Relaxed structures from a DFT study of an N vacancy near the interface of Si3N4 on Si(001)

They can include metastable forms and reference structures, such as a clean host or a free molecule. Learned potentials proposed many of the starting structures, and made any amorphous part.

A periodic cell (H18N72Si163), relaxed in r2SCAN:
253
Lattice="11.5491 0 0 0 11.5491 0 0.5542 0.4135 28.1478" pbc="T T T"
N 6.869 3.543 0.019
H 11.537 6.023 0.014
N 11.423 5.014 0.067
Si 6.527 8.978 0.071
N 6.545 10.671 0.129
N 4.041 3.949 0.44
N 4.148 0.259 0.581
Si 9.739 0.47 0.762
Si 9.944 4.56 0.956
Si 9.665 8.494 1.026
Si 2.478 3.469 1.12
Si 5.642 3.816 1.196
Si 2.538 11.522 1.234
Si 2.782 7.732 1.311
Si 5.634 11.444 1.422
Si 5.174 7.846 1.545
Si 9.982 2.375 2.198
Si 2.107 5.667 2.32
Si 9.758 6.388 2.366
Si 5.872 5.822 2.498
Si 9.617 10.247 2.502
Si 5.99 1.943 2.574
Si 2.15 9.642 2.573
Si 2.263 1.818 2.689
Si 5.701 9.694 2.927
Si 8.04 2.175 3.71
Si 0.174 6.061 3.688
Si 0.202 2.161 3.781
Si 7.863 6.055 3.76
Si 0.088 9.895 3.766
Si 3.946 5.777 3.87
Si 4.138 1.943 4.045
Si 7.808 9.873 3.956
Si 3.824 9.741 4.217
Si 0.173 4.12 5.103
Si 7.92 4.087 5.106
Si 0.158 7.932 5.131
Si 0.159 0.236 5.188
Si 7.878 0.291 5.225
Si 7.845 7.896 5.226
Si 4.035 3.938 5.29
Si 3.939 7.703 5.306
Si 3.994 0.134 5.483
Si 6.009 4.037 6.548
Si 9.818 4.067 6.507
Si 9.8 7.866 6.54
Si 9.8 0.191 6.591
Si 2.052 4.04 6.555
Si 5.921 7.845 6.585
Si 2.011 7.853 6.602
Si 2.003 0.213 6.682
Si 5.998 0.2 6.679
Si 9.801 2.16 7.908
Si 2.044 5.94 7.949
Si 5.958 5.938 7.945
Si 9.802 5.957 7.925
Si 9.796 9.776 7.937
Si 2.027 2.163 7.979
Si 5.962 2.158 7.973
Si 2.058 9.774 7.962
Si 5.961 9.762 7.959
Si 3.995 2.163 9.287
Si 7.897 2.156 9.305
Si 11.674 2.157 9.341
Si 11.701 5.939 9.325
Si 3.999 5.962 9.272
Si 7.876 5.953 9.298
Si 7.873 9.744 9.323
Si 4.01 9.78 9.291
Si 11.706 9.751 9.338
Si 4.007 0.189 10.582
Si 7.879 0.187 10.587
Si 11.705 0.178 10.615
Si 3.988 4.078 10.669
Si 7.87 4.072 10.701
Si 11.704 4.069 10.731
Si 7.861 7.823 10.723
Si 11.716 7.823 10.733
Si 4.005 7.851 10.684
Si 2.095 0.205 11.944
Si 5.94 0.224 11.908
Si 5.905 4.089 12.028
Si 9.784 11.671 11.952
Si 2.101 4.085 12.084
Si 9.785 4.076 12.078
Si 2.109 7.835 12.105
Si 5.909 7.831 12.084
Si 9.783 7.787 12.091
Si 9.797 2.06 13.247
Si 2.138 2.105 13.336
Si 5.875 2.129 13.295
Si 9.778 9.758 13.341
Si 2.065 9.855 13.317
Si 5.969 9.87 13.262
Si 5.874 5.916 13.544
Si 2.131 5.937 13.586
Si 9.789 5.924 13.578
Si 7.846 2.023 14.509
Si 11.718 2.018 14.572
Si 4.041 10.015 14.558
Si 7.848 9.735 14.671
Si 11.694 9.776 14.693
Si 4.019 2.193 14.772
Si 7.8 5.85 14.908
Si 11.75 5.927 14.966
Si 4.02 5.928 15.097
Si 7.843 11.724 15.903
Si 4.12 8.217 15.966
Si 11.633 11.718 16.001
Si 4.01 0.277 16.103
Si 7.867 3.745 16.057
Si 11.71 3.791 16.066
Si 7.752 7.863 16.149
Si 11.823 7.977 16.225
Si 3.997 3.813 16.546
H 9.593 9.786 17.13
Si 9.675 0.678 17.266
Si 9.797 3.154 17.263
Si 9.728 8.297 17.297
Si 2.346 8.671 17.37
Si 6.023 11.712 17.365
Si 1.99 11.773 17.369
Si 5.895 8.54 17.476
Si 6.173 3.236 17.622
Si 1.81 3.312 17.684
N 2.115 10.234 18.241
N 6.081 10.15 18.169
N 1.632 1.641 18.433
N 6.27 1.563 18.432
N 2.755 7.438 18.537
N 5.641 7.432 18.797
N 9.815 3.998 18.852
N 6.665 4.347 18.926
N 1.344 4.515 18.901
H 6.371 6.727 18.874
H 11.568 7.194 18.861
H 6.837 10.118 18.864
N 4.025 5.127 19.415
Si 4.152 6.864 19.425
N 11.143 9.883 19.408
Si 9.936 11.146 19.376
Si 1.337 7.327 19.508
Si 9.841 8.702 19.606
Si 8.239 4.067 19.654
Si 11.341 4.246 19.736
Si 1.251 10.122 19.768
Si 0.788 1.376 19.983
N 8.773 10.066 20.123
N 10.69 0.859 20.195
Si 6.425 1.701 20.18
Si 5.388 4.342 20.168
Si 2.478 4.877 20.227
H 10.067 1.633 20.403
N 7.847 2.605 20.59
N 0.523 2.919 20.623
N 1.611 8.709 20.563
N 5.15 2.742 20.695
N 1.623 11.543 20.738
N 1.672 6.282 20.772
H 6.231 8.815 20.899
N 9.354 7.758 20.997
N 8.406 5.04 21.074
N 4.055 7.196 21.2
N 10.954 5.039 21.259
H 3.916 9.722 21.302
N 5.94 0.548 21.459
N 5.786 5.172 21.624
H 6.54 5.845 21.591
Si 2.429 7.613 21.58
Si 8.415 9.215 21.62
Si 9.615 6.137 21.684
N 6.671 9.24 21.717
N 3.117 4.383 21.772
Si 11.266 3.459 22.02
Si 8.329 3.574 21.976
Si 4.919 1.834 22.142
N 3.988 10.311 22.137
Si 4.29 5.734 22.206
Si 2.603 11.596 22.163
N 3.208 1.621 22.286
Si 5.823 10.602 22.317
N 9.804 2.741 22.356
H 11.658 8.827 22.642
Si 2.522 3.136 22.804
H 11.038 11.549 22.828
N 0.845 2.997 23.181
N 2.406 8.12 23.158
N 11.395 8.051 23.231
N 8.987 9.533 23.249
N 9.329 6.416 23.408
Si 3.21 9.503 23.607
N 8.026 3.806 23.686
N 2.129 10.891 23.696
N 5.461 2.03 23.801
N 10.918 11.492 23.838
N 8.249 0.94 23.856
Si 9.135 2.409 23.893
N 1.468 5.793 23.917
N 4.241 5.921 23.9
Si 9.853 8.081 23.894
N 6.111 10.84 24.015
H 0.661 5.27 24.232
Si 1.18 7.468 24.169
Si 9.253 11.068 24.207
N 3.102 3.501 24.346
Si 6.623 0.908 24.46
Si 8.426 5.328 24.468
N 4.452 8.862 24.58
Si 2.841 5.183 24.708
Si 12.016 2.701 24.817
Si 0.839 11.449 24.781
N 7.074 6.296 24.874
Si 5.52 5.64 24.985
H 4.142 8.002 25.019
N 10.306 2.506 25.056
Si 4.483 2.794 25.065
Si 5.651 9.791 25.327
N 1.292 1.422 25.531
N 10.005 8.371 25.612
N 5.271 4.137 25.77
N 11.998 4.078 25.832
N 1.25 7.874 25.758
N 8.818 10.857 25.885
N 9.144 4.88 25.997
N 12.009 10.54 26.121
N 6.589 1.032 26.195
Si 10.36 3.739 26.219
N 3.931 1.722 26.3
N 6.979 8.858 26.295
N 2.843 5.299 26.446
Si 6.785 7.08 26.424
Si 11.654 8.861 26.36
Si 8.802 9.245 26.399
N 5.194 6.539 26.523
N 4.799 10.578 26.551
H 3.909 10.152 26.774
Si 2.306 1.698 26.936
Si 5.049 0.644 27.013
Si 4.457 5.065 27.039
Si 8.011 0.417 27.05
Si 1.433 4.573 27.115
H 10.338 3.273 27.604
Si 8.601 5.087 27.664
N 7.798 6.585 27.671
Si 12.004 11.022 27.784
N 9.034 1.369 27.909
N 2.054 3.176 27.918
H 2.953 8.33 28.031
N 2.039 11.866 27.988
H 7.773 2.99 28.131
H 8.363 7.322 28.085
N 8.798 9.021 28.113
N 11.54 9.264 28.096

A periodic cell (H36N143Si326, charge +3), relaxed in HSE06:
505
Lattice="11.5491 11.5491 0 -11.5491 11.5491 0 0.5542 0.4135 28.1478" pbc="T T T"
Si -5.125 8.997 0.029
Si 6.586 8.971 0.043
N -4.711 15.107 -0.003
N -0.048 5.159 0.105
N 6.575 10.656 0.129
N 6.912 15.12 0.07
N -0.141 16.478 0.063
H 0.118 17.446 0.201
N 4.004 4.146 0.537
N 4.055 15.479 0.466
H 0.278 5.957 0.643
N -7.43 11.805 0.563
N 4.157 11.772 0.573
Si -1.8 11.95 0.742
Si 9.698 12.036 0.803
Si -1.571 4.606 0.936
Si -1.61 16.059 0.975
Si -1.813 20.031 0.956
Si -1.97 8.486 1.06
Si 2.5 14.996 1.134
Si 2.548 11.529 1.247
Si -9.049 11.65 1.155
Si -5.872 15.431 1.217
Si 5.656 15.378 1.221
Si 2.88 7.897 1.392
Si 5.65 11.442 1.412
Si -5.942 11.473 1.424
Si 2.769 19.35 1.351
Si 2.664 4.06 1.614
Si -6.397 7.87 1.574
Si 5.252 7.887 1.576
Si -1.602 2.421 2.204
Si -1.568 13.879 2.188
Si 2.12 17.243 2.333
Si -1.746 17.932 2.343
Si -1.827 6.397 2.386
Si -5.68 5.84 2.51
Si -1.905 10.244 2.519
Si 9.639 10.226 2.469
Si -5.617 17.419 2.529
Si 2.149 6.054 2.631
Si -9.421 9.765 2.553
Si -5.575 13.53 2.562
Si 5.985 13.495 2.581
Si -9.403 13.556 2.551
Si 2.18 9.732 2.663
Si 2.261 13.371 2.709
Si -5.816 9.723 2.925
Si 5.742 9.73 2.951
Si -3.512 13.725 3.706
Si 8.022 13.744 3.725
Si 0.192 17.628 3.698
Si 0.154 2.218 3.791
Si -3.703 6.066 3.794
Si 0.094 6.145 3.807
Si 0.094 9.923 3.81
Si 0.195 13.72 3.789
Si -3.626 17.635 3.778
Si 0.088 21.485 3.772
Si 3.95 17.359 3.879
Si 4.084 5.873 4.007
Si -3.723 9.902 3.974
Si 7.847 9.889 3.961
Si -7.474 13.572 3.971
Si 4.14 13.512 4.059
Si -7.723 9.802 4.182
Si 3.881 9.799 4.263
Si -3.641 4.1 5.133
Si 0.16 4.154 5.142
Si -3.611 15.647 5.104
Si 0.177 15.684 5.108
Si 0.168 19.51 5.131
Si 0.156 0.277 5.192
Si -3.702 7.923 5.243
Si 7.876 7.924 5.246
Si 0.137 8.005 5.221
Si 0.159 11.818 5.218
Si -3.672 11.867 5.237
Si 7.9 11.858 5.232
Si -7.515 15.511 5.319
Si 4.035 15.513 5.297
Si 3.934 19.305 5.287
Si 3.988 7.798 5.404
Si -7.59 11.748 5.438
Si 4.014 11.731 5.527
Si -1.747 4.093 6.538
Si -1.722 15.631 6.518
Si 2.05 4.069 6.579
Si -5.638 7.88 6.581
Si -1.774 7.907 6.597
Si 2.022 7.884 6.647
Si 5.977 7.883 6.641
Si -1.754 11.767 6.612
Si 9.807 11.771 6.608
Si -5.522 15.598 6.556
Si 2.056 15.607 6.563
Si 6 15.607 6.568
Si -1.726 19.441 6.558
Si 2.019 19.432 6.602
Si -9.55 11.794 6.681
Si -5.576 11.798 6.653
Si 2.011 11.785 6.705
Si 6.025 11.774 6.702
Si -1.746 2.182 7.933
Si -5.595 5.969 7.949
Si -5.605 9.803 7.946
Si -1.742 13.731 7.928
Si -1.737 17.523 7.934
Si 2.031 2.183 7.993
Si 5.973 5.95 7.963
Si -1.752 5.981 7.955
Si 2.052 5.963 7.979
Si -9.487 9.802 7.965
Si -1.764 9.816 7.976
Si 2.066 9.806 7.997
Si 5.986 9.801 8.001
Si 9.81 9.803 7.953
Si -5.58 13.727 7.986
Si 2.035 13.735 7.997
Si 5.973 13.729 7.996
Si 2.051 17.513 7.95
Si -3.682 5.974 9.314
Si 0.154 5.955 9.346
Si 4.014 5.976 9.292
Si -7.54 9.8 9.298
Si -3.697 9.779 9.334
Si 4.022 9.797 9.318
Si -7.547 13.729 9.299
Si -3.646 13.721 9.321
Si 4.003 13.723 9.305
Si 7.902 13.726 9.332
Si -3.659 17.512 9.315
Si 0.161 17.503 9.332
Si 4.001 17.528 9.28
Si 0.167 21.321 9.35
Si 0.131 2.174 9.358
Si 0.158 9.771 9.362
Si 7.896 9.768 9.355
Si 0.133 13.721 9.357
Si 0.165 11.745 10.635
Si 11.711 11.743 10.631
Si -7.537 11.754 10.593
Si -3.668 11.757 10.609
Si 4.014 11.752 10.607
Si 7.889 11.756 10.618
Si -3.679 4.092 10.721
Si 0.163 4.083 10.748
Si 3.997 4.09 10.687
Si -3.695 7.848 10.731
Si 7.87 7.835 10.74
Si 4.015 7.863 10.704
Si -3.671 15.632 10.72
Si 0.164 15.632 10.742
Si 3.994 15.641 10.68
Si 0.174 19.387 10.74
Si 4.009 19.416 10.691
Si 0.171 7.838 10.751
Si -5.607 11.785 11.924
Si 5.945 11.779 11.934
Si -1.755 11.68 11.966
Si 9.795 11.683 11.975
Si -9.448 11.766 11.954
Si 2.102 11.76 11.966
Si -5.636 15.646 12.046
Si 5.906 15.645 12.046
Si -1.758 4.088 12.09
Si 2.108 4.094 12.098
Si -5.64 7.841 12.095
Si -1.766 7.798 12.098
Si 2.115 7.839 12.122
Si 5.918 7.837 12.103
Si -1.753 15.63 12.093
Si 2.107 15.638 12.094
Si -1.755 19.343 12.103
Si 2.115 19.39 12.112
Si 2.145 2.113 13.348
Si -5.572 9.878 13.273
Si 2.073 9.856 13.337
Si 5.973 9.871 13.286
Si -1.738 13.613 13.265
Si 9.806 13.623 13.264
Si -5.665 13.685 13.314
Si 5.878 13.684 13.316
Si 2.072 21.412 13.321
Si -1.756 9.764 13.351
Si 9.786 9.762 13.357
Si 2.145 13.66 13.353
Si -1.754 5.932 13.588
Si 2.137 5.94 13.603
Si 5.881 5.92 13.563
Si -1.751 17.477 13.589
Si 2.137 17.488 13.592
Si 5.879 17.471 13.556
Si -3.689 13.568 14.522
Si 7.854 13.578 14.522
Si 0.178 2.026 14.586
Si -7.504 10.019 14.56
Si 4.043 10.003 14.583
Si 0.182 13.561 14.595
Si -3.685 9.736 14.674
Si 7.855 9.731 14.687
Si 0.153 9.767 14.713
Si 0.156 21.323 14.702
Si -7.523 13.741 14.783
Si 4.021 13.735 14.792
Si -3.74 5.85 14.917
Si -3.738 17.396 14.921
Si 0.206 5.924 14.98
Si 0.21 17.47 14.974
Si 4.024 5.921 15.114
Si 4.023 17.474 15.101
Si -3.694 11.717 15.914
Si 7.847 11.725 15.91
Si -7.429 8.213 15.957
Si 4.111 8.204 15.998
Si 0.098 11.707 16.021
Si 11.645 11.721 16.003
Si 0.17 3.79 16.09
Si -3.778 7.867 16.147
Si -7.531 11.823 16.11
Si 4.008 11.815 16.123
Si -3.67 15.286 16.068
Si 0.173 15.335 16.087
Si 7.869 15.293 16.075
Si 7.754 7.858 16.164
Si 0.279 7.966 16.249
Si 0.288 19.52 16.229
Si -7.547 15.351 16.559
Si 3.999 15.357 16.56
H 9.612 9.794 17.127
H -1.935 9.79 17.168
Si -1.749 3.141 17.273
Si -1.811 8.296 17.317
Si -1.86 12.212 17.28
Si 9.687 12.221 17.262
Si -1.74 14.688 17.277
Si -1.807 19.85 17.287
Si 2.337 8.654 17.41
Si -5.517 11.694 17.367
Si 6.027 11.704 17.368
Si -9.551 11.774 17.372
Si 1.995 11.754 17.401
Si 2.357 20.212 17.372
Si -5.647 8.526 17.454
Si 5.893 8.534 17.494
Si -5.367 14.759 17.622
Si 6.17 14.77 17.635
Si 1.819 3.299 17.71
Si 1.82 14.852 17.709
N -5.467 10.129 18.163
N 6.098 10.146 18.169
N -9.431 10.23 18.229
N 2.119 10.213 18.285
N -5.256 13.096 18.431
N 6.272 13.102 18.442
N 1.636 1.63 18.452
N 1.637 13.179 18.451
N 2.776 18.968 18.53
N 2.745 7.447 18.609
N -5.896 7.376 18.737
H -5.167 6.673 18.798
N 5.631 7.445 18.837
H 6.872 10.114 18.841
N -1.734 3.964 18.878
N 1.35 4.504 18.937
H 6.368 6.753 18.93
H 0.026 7.211 18.93
H -4.724 10.09 18.867
N -1.723 15.529 18.869
N -4.879 15.876 18.922
N 1.349 16.05 18.934
H 0.037 18.722 18.863
N 6.669 15.867 18.951
N 4.025 5.129 19.441
N -0.387 9.845 19.447
Si -1.595 11.112 19.387
Si 9.949 11.126 19.363
N 4.032 16.636 19.435
Si 4.18 18.372 19.399
N -0.401 21.41 19.406
Si 4.152 6.864 19.465
Si 1.359 18.864 19.508
Si 1.342 7.33 19.59
Si -1.691 8.674 19.632
Si -1.7 20.232 19.592
Si -3.311 4.028 19.675
Si -0.206 4.219 19.745
Si -3.304 15.603 19.654
Si 1.263 10.098 19.812
Si -0.201 15.774 19.757
Si 1.257 21.672 19.751
Si 0.799 1.34 20.004
Si 0.79 12.91 19.991
N -2.751 10.033 20.147
N 8.78 10.045 20.106
N -0.848 12.382 20.201
N 10.692 12.387 20.196
Si -5.112 13.235 20.18
Si 6.413 13.236 20.185
Si -6.158 15.853 20.151
Si 5.392 15.858 20.187
Si 2.48 16.429 20.247
Si 2.485 4.867 20.251
H 10.068 13.172 20.345
H -1.474 13.153 20.403
N 1.634 20.26 20.53
N 0.526 2.892 20.643
N 7.838 14.125 20.621
N -3.705 14.158 20.596
N 0.527 14.446 20.647
N 1.619 8.7 20.672
N -6.419 14.254 20.672
N 5.132 14.262 20.704
N 1.679 6.264 20.844
H -7.531 10.167 20.844
N -9.939 11.511 20.76
N 1.626 11.533 20.757
N 1.738 17.861 20.79
H 6.206 8.816 20.881
N -2.171 7.733 21.035
H -5.356 8.673 20.994
N -2.218 19.285 20.98
N -3.157 5.001 21.1
N -3.126 16.576 21.078
N 4.15 18.702 21.177
N -0.606 5.021 21.269
N 4.066 7.169 21.263
H 3.915 9.727 21.279
N -0.574 16.571 21.284
N -5.541 12.1 21.47
N 5.935 12.089 21.474
Si 2.567 19.24 21.506
H -5.034 5.79 21.626
Si -3.155 9.186 21.623
Si 8.394 9.188 21.575
N -5.732 16.674 21.601
H -4.959 17.322 21.563
Si -1.963 6.101 21.685
Si 2.45 7.579 21.666
N -4.887 9.205 21.725
N 6.657 9.234 21.694
N 5.782 16.646 21.675
Si -1.921 17.67 21.68
N 3.147 4.34 21.784
N -7.535 10.361 21.845
N 3.082 15.919 21.812
Si -0.298 3.441 22.013
Si -0.28 14.981 22.04
Si -3.217 15.111 21.974
Si 8.324 15.085 22.003
N 3.986 10.295 22.125
Si -6.64 13.329 22.108
Si 4.336 5.679 22.195
Si -5.827 10.556 22.248
Si -8.876 11.433 22.159
Si 2.607 11.584 22.163
Si 4.913 13.369 22.152
Si 4.277 17.24 22.207
Si 5.826 10.594 22.311
N -8.352 13.079 22.319
N 3.206 13.152 22.318
N -1.739 2.715 22.383
N -1.747 14.274 22.363
H 0.056 20.245 22.452
H 0.121 8.66 22.654
H 10.9 11.587 22.685
Si 2.545 3.062 22.773
Si 2.499 14.656 22.828
H -0.472 11.431 22.881
N -0.245 19.482 23.044
N 2.4 19.559 23.1
N 0.863 3.13 23.193
N 8.945 9.503 23.227
N 0.828 14.483 23.217
N 2.405 8.076 23.287
N -2.573 9.487 23.267
N -2.236 6.399 23.417
N -2.251 17.938 23.411
H 0.921 5.072 23.539
N -0.132 8.098 23.452
Si 3.237 9.496 23.596
N -9.481 10.786 23.721
N 2.15 10.855 23.689
N 10.82 11.502 23.697
N -3.52 15.32 23.695
N 8.053 15.332 23.72
N -3.292 12.429 23.817
N -6.058 13.58 23.766
N 5.447 13.574 23.813
Si -1.735 19.605 23.816
N 1.597 5.719 23.899
N 4.335 5.861 23.9
Si -1.752 8.046 23.926
N -0.621 11.402 23.887
N 8.245 12.512 23.891
Si -2.426 13.91 23.879
Si 9.181 13.955 23.933
N 4.21 17.449 23.92
Si 1.094 18.925 23.929
N -5.508 10.81 23.971
N 6.135 10.837 24.01
N 1.34 17.286 24.128
Si 1.16 7.318 24.202
Si -2.303 11.02 24.195
Si 9.19 11.052 24.159
H 4.427 19.445 24.212
N 3.135 3.418 24.335
Si 2.653 20.757 24.267
Si -4.929 12.405 24.38
N 3.062 15.023 24.384
Si -3.137 5.31 24.484
Si 6.614 12.464 24.465
Si -3.102 16.828 24.476
N -7.263 8.8 24.65
N 4.491 8.854 24.551
H 0.593 16.75 24.558
Si 0.718 23.032 24.601
Si 2.966 5.08 24.669
H 4.323 7.872 24.719
Si 0.528 2.875 24.839
Si 0.858 11.297 24.797
Si 0.441 14.122 24.839
Si 2.821 16.704 24.756
N -4.504 6.266 24.893
N -4.441 17.787 24.935
Si 5.563 5.597 25.037
Si -7.002 14.313 25.036
Si 5.492 17.148 25.015
N -1.163 2.541 25.08
N -1.276 13.971 25.07
Si 4.452 14.303 25.076
Si -6.027 9.76 25.243
N 1.329 1.435 25.287
Si 5.696 9.765 25.308
N 1.401 19.97 25.298
N -1.445 19.939 25.536
N 1.234 12.822 25.588
N -1.639 8.31 25.664
N 8.815 10.828 25.849
N 5.227 15.647 25.793
N -6.343 15.673 25.844
N 0.43 4.215 25.93
N 0.895 7.271 25.927
N -2.731 10.831 25.878
N 0.442 15.475 25.894
N -2.416 4.878 26.019
N -2.371 16.391 26.004
N 0.651 10.219 26.083
N -4.931 12.594 26.113
N 0.327 22.284 26.05
N 6.585 12.557 26.2
Si -1.211 15.192 26.242
Si 0.112 20.592 26.207
Si -1.193 3.747 26.27
N 7.03 8.823 26.279
N -4.645 8.854 26.293
N -7.534 13.212 26.276
N 3.913 13.189 26.281
N 2.825 5.311 26.405
Si -4.8 7.068 26.434
Si -0.03 8.65 26.429
Si -2.827 9.239 26.418
Si 8.847 9.218 26.358
N -6.881 10.59 26.448
N 5.213 6.536 26.537
Si 6.814 7.055 26.453
Si -9.089 12.703 26.462
N 2.809 16.831 26.495
Si 1.141 5.624 26.643
N 4.845 10.518 26.554
N 5.184 18.034 26.553
H 3.967 10.074 26.777
Si 2.304 13.155 26.948
Si 8.017 11.945 27.032
Si -3.545 11.955 26.997
Si -6.354 12.101 27.043
Si 5.054 12.144 27.007
Si 4.399 5.118 27.072
H -7.39 9.973 27.069
Si 1.435 16.013 27.15
Si 4.439 16.581 27.068
H -1.231 3.252 27.645
H -1.296 14.739 27.632
Si -2.942 5.125 27.671
N -3.755 6.613 27.673
Si 0.486 10.884 27.732
Si -2.927 16.613 27.662
N -3.716 18.12 27.698
Si 0.365 22.64 27.745
N -9.539 11.898 27.865
N 9.05 12.899 27.877
N 2.1 14.641 27.936
N 2.046 11.771 28.004
N -2.553 12.829 27.956
N 0.032 20.848 27.963
H -3.251 7.357 28.136
H 2.953 8.324 28.13
N 8.856 9.005 28.063
N -2.844 9.094 28.144
N -0.088 9.16 28.103
N -4.657 11.128 28.128
H -3.849 14.544 28.116
H 7.793 14.565 28.144
H -3.141 18.852 28.099
H 2.99 19.931 28.053
